Relaxed structures: In0.625Al0.1875Ga0.1875As/In0.4375Al0.125Ga0.4375As on InP(001)

Each layer is strained to the substrate's lattice, and an alloy is one quasirandom cell.

A superlattice of the two layers (Al8As48Ga13In27), relaxed in r2SCAN:
96
Lattice="8.3226 0 0 0 8.3226 0 0 0 35.2692" pbc="T T T"
Ga 4.157 4.195 0.792
In 8.313 4.196 0.844
Al 4.159 8.293 0.752
In 8.315 8.283 0.786
As 2.198 0.011 2.2
As 2.197 4.151 2.239
As 6.115 8.199 2.241
As 6.113 4.276 2.277
In 6.169 2.069 3.705
Al 6.163 6.247 3.742
In 2.177 2.072 3.804
In 2.16 6.252 3.761
As 8.219 6.244 5.079
As 8.3 2.078 5.199
As 4.268 6.251 5.323
As 4.216 2.079 5.445
Ga 4.203 4.201 6.73
In 8.281 4.201 6.709
Al 4.196 8.29 6.729
In 8.275 8.283 6.713
As 2.185 4.173 8.112
As 2.184 8.313 8.099
As 6.135 4.258 8.235
As 6.124 8.222 8.224
In 2.176 2.075 9.681
In 6.171 2.073 9.682
In 2.156 6.25 9.683
Ga 6.161 6.248 9.683
As 8.219 6.257 11.005
As 0.002 2.065 11.118
As 4.261 6.26 11.266
As 4.188 2.068 11.379
Ga 4.207 4.196 12.649
In 8.275 4.197 12.591
In 8.274 8.285 12.649
Al 4.204 8.294 12.708
As 2.162 4.189 13.983
As 6.159 4.25 14.138
As 2.163 8.302 14.063
As 6.153 8.232 14.217
In 2.112 2.12 15.566
In 2.108 6.209 15.612
Al 6.214 6.205 15.62
In 6.217 2.114 15.662
As 8.227 6.136 17.043
As 4.257 6.156 17.097
As 0.039 2.18 17.16
As 4.126 2.169 17.213
Al 0.002 4.196 18.557
Ga 4.159 4.202 18.57
In 0.006 8.284 18.564
In 4.153 8.286 18.617
As 6.236 4.165 19.902
As 2.089 4.274 19.951
As 6.255 0.007 20.121
As 2.066 8.214 20.166
In 2.098 2.141 21.521
Ga 2.094 6.184 21.53
In 6.217 2.151 21.572
In 6.22 6.182 21.568
As 0.111 6.131 22.967
As 4.042 6.225 23.05
As 0.011 2.189 23.076
As 4.141 2.082 23.16
Ga 0.041 4.194 24.451
Ga 4.122 4.185 24.456
In 0.032 8.289 24.458
Ga 4.112 8.284 24.481
As 6.246 4.269 25.742
As 2.079 4.163 25.856
As 6.144 8.217 25.877
As 2.163 0.003 25.99
Ga 2.095 2.136 27.283
In 6.233 2.132 27.268
Ga 2.093 6.193 27.269
Al 6.229 6.191 27.254
As 0 6.145 28.605
As 4.161 6.124 28.615
As 0.111 2.172 28.722
As 4.056 2.189 28.732
Al 0.041 4.197 30.121
Ga 4.12 4.197 30.13
In 0.051 8.283 30.141
In 4.117 8.282 30.103
As 6.236 4.167 31.412
As 6.227 0.005 31.596
As 2.09 4.266 31.561
As 2.106 8.218 31.745
In 2.121 2.129 33.121
In 6.202 2.138 33.068
Ga 2.122 6.194 33.113
In 6.21 6.195 33.069
As 0.092 6.208 34.475
As 8.299 2.105 34.589
As 4.08 6.22 34.624
As 4.187 2.102 34.737
